Relaxed structures from a DFT study of the reaction Cu(dmap)2* → Cu(CH3N(CH3)CH2C(CH3)O)(dmap)* + H* on Al-terminated θ-CuAl2(001) precovered with 5.5 CH3 per nm²

They can include metastable forms and reference structures, such as a clean host or a free molecule. Learned potentials proposed many of the starting structures, and made any amorphous part.

A slab (Al80C10Cu30H30), relaxed in rev-vdW-DF2 with the first 60 atoms held:
150
Lattice="13.5152 0 0 0 13.5152 0 0 0 27.5" pbc="T T F"
Al 2.275 0.068 6
Al 5.474 0.428 6
Al 13.447 2.275 6
Al 3.131 2.635 6
Al 7.681 2.771 6
Al 10.88 3.131 6
Al 5.338 4.978 6
Al 8.537 5.338 6
Al 13.087 5.474 6
Al 2.771 5.834 6
Al 10.744 7.681 6
Al 0.428 8.041 6
Al 4.978 8.177 6
Al 8.177 8.537 6
Al 2.635 10.384 6
Al 5.834 10.744 6
Al 10.384 10.88 6
Al 0.068 11.24 6
Al 8.041 13.087 6
Al 11.24 13.447 6
Cu 0 0 7.218
Cu 9.461 1.352 7.218
Cu 5.406 2.703 7.218
Cu 1.352 4.055 7.218
Cu 10.812 5.406 7.218
Cu 6.758 6.758 7.218
Cu 2.703 8.109 7.218
Cu 12.164 9.461 7.218
Cu 8.109 10.812 7.218
Cu 4.055 12.164 7.218
Al 3.987 0.924 8.435
Al 7.186 1.284 8.435
Al 11.736 1.419 8.435
Al 1.419 1.779 8.435
Al 9.393 3.627 8.435
Al 12.591 3.987 8.435
Al 3.627 4.122 8.435
Al 6.826 4.482 8.435
Al 1.284 6.33 8.435
Al 4.482 6.69 8.435
Al 9.033 6.826 8.435
Al 12.232 7.186 8.435
Al 6.69 9.033 8.435
Al 9.889 9.393 8.435
Al 0.924 9.529 8.435
Al 4.122 9.889 8.435
Al 12.096 11.736 8.435
Al 1.779 12.096 8.435
Al 6.33 12.232 8.435
Al 9.529 12.591 8.435
Cu 0 0 9.653
Cu 9.461 1.352 9.653
Cu 5.406 2.703 9.653
Cu 1.352 4.055 9.653
Cu 10.812 5.406 9.653
Cu 6.758 6.758 9.653
Cu 2.703 8.109 9.653
Cu 12.164 9.461 9.653
Cu 8.109 10.812 9.653
Cu 4.055 12.164 9.653
Al 5.269 5.008 10.739
Al 13.139 5.539 10.719
Al 5.459 0.395 10.803
Al 13.506 2.244 10.846
Al 7.676 2.777 10.801
Al 10.947 3.083 10.823
Al 8.514 5.325 10.793
Al 10.758 7.69 10.839
Al 8.176 8.534 10.811
Al 5.805 10.72 10.807
Al 0.068 11.244 10.826
Al 8.012 13.073 10.772
Al 2.285 0.073 10.9
Al 3.131 2.581 10.873
Al 2.716 5.871 10.902
Al 0.467 8.111 10.903
Al 4.916 8.146 10.881
Al 2.663 10.335 10.868
Al 10.391 10.946 10.9
Al 11.249 13.458 11.006
Cu 9.46 1.356 12.113
Cu 5.399 2.654 12.106
Cu 1.407 4.029 12.106
Cu 10.781 5.407 12.102
Cu 6.711 6.771 12.097
Cu 8.062 10.802 12.104
Cu 13.5 0.029 12.197
Cu 12.169 9.479 12.172
Cu 4.089 12.108 12.171
Cu 2.69 8.067 12.253
Al 7.153 1.063 12.947
Al 3.767 4.326 12.947
Al 9.247 3.67 13.034
Al 12.584 4.008 12.959
Al 12.481 7.014 12.96
Al 6.443 9.101 12.956
Al 1.763 11.827 12.956
Al 6.758 4.513 13.075
Al 8.985 6.802 13.111
Al 9.837 9.272 13.051
Al 9.243 12.638 13.252
Al 4.449 0.719 13.396
Al 11.564 1.454 13.473
Al 0.828 2.008 13.501
Al 12.659 11.55 13.527
Al 6.27 11.926 13.544
Al 1.543 6.117 13.572
Al 4.625 6.898 13.568
Al 0.805 9.17 13.592
Al 3.839 9.922 13.595
C 9.529 12.307 15.191
C 4.205 1.007 15.343
C 11.075 1.693 15.411
H 9.284 11.261 15.435
C 1.074 1.945 15.472
C 1.756 5.664 15.517
C 5.04 6.934 15.53
C 0.304 8.817 15.511
C 6.273 11.759 15.542
C 12.768 11.844 15.503
H 10.026 1.425 15.599
H 3.994 2.062 15.566
H 11.193 2.769 15.628
H 12.719 8.804 15.586
C 3.505 9.982 15.571
H 10.53 12.531 15.562
H 2.351 4.748 15.651
H 5.976 7.479 15.73
H 8.827 12.953 15.739
H 3.422 0.384 15.798
H 5.163 0.75 15.818
H 1.135 0.911 15.843
H 1.957 2.494 15.816
H 0.304 11.695 15.794
H 12.506 12.879 15.756
H 0.189 2.417 15.924
H 0.758 5.479 15.949
H 5.172 5.894 15.874
H 0.677 7.86 15.891
H 2.804 9.194 15.874
H 6.726 10.817 15.889
H 3.094 10.949 15.901
H 5.257 11.822 15.946
H 6.852 12.589 15.97
H 11.704 1.152 16.132
H 2.239 6.46 16.1
H 4.247 7.388 16.138
H 4.45 9.81 16.105
H 12.149 11.16 16.099
H 0.675 9.611 16.173
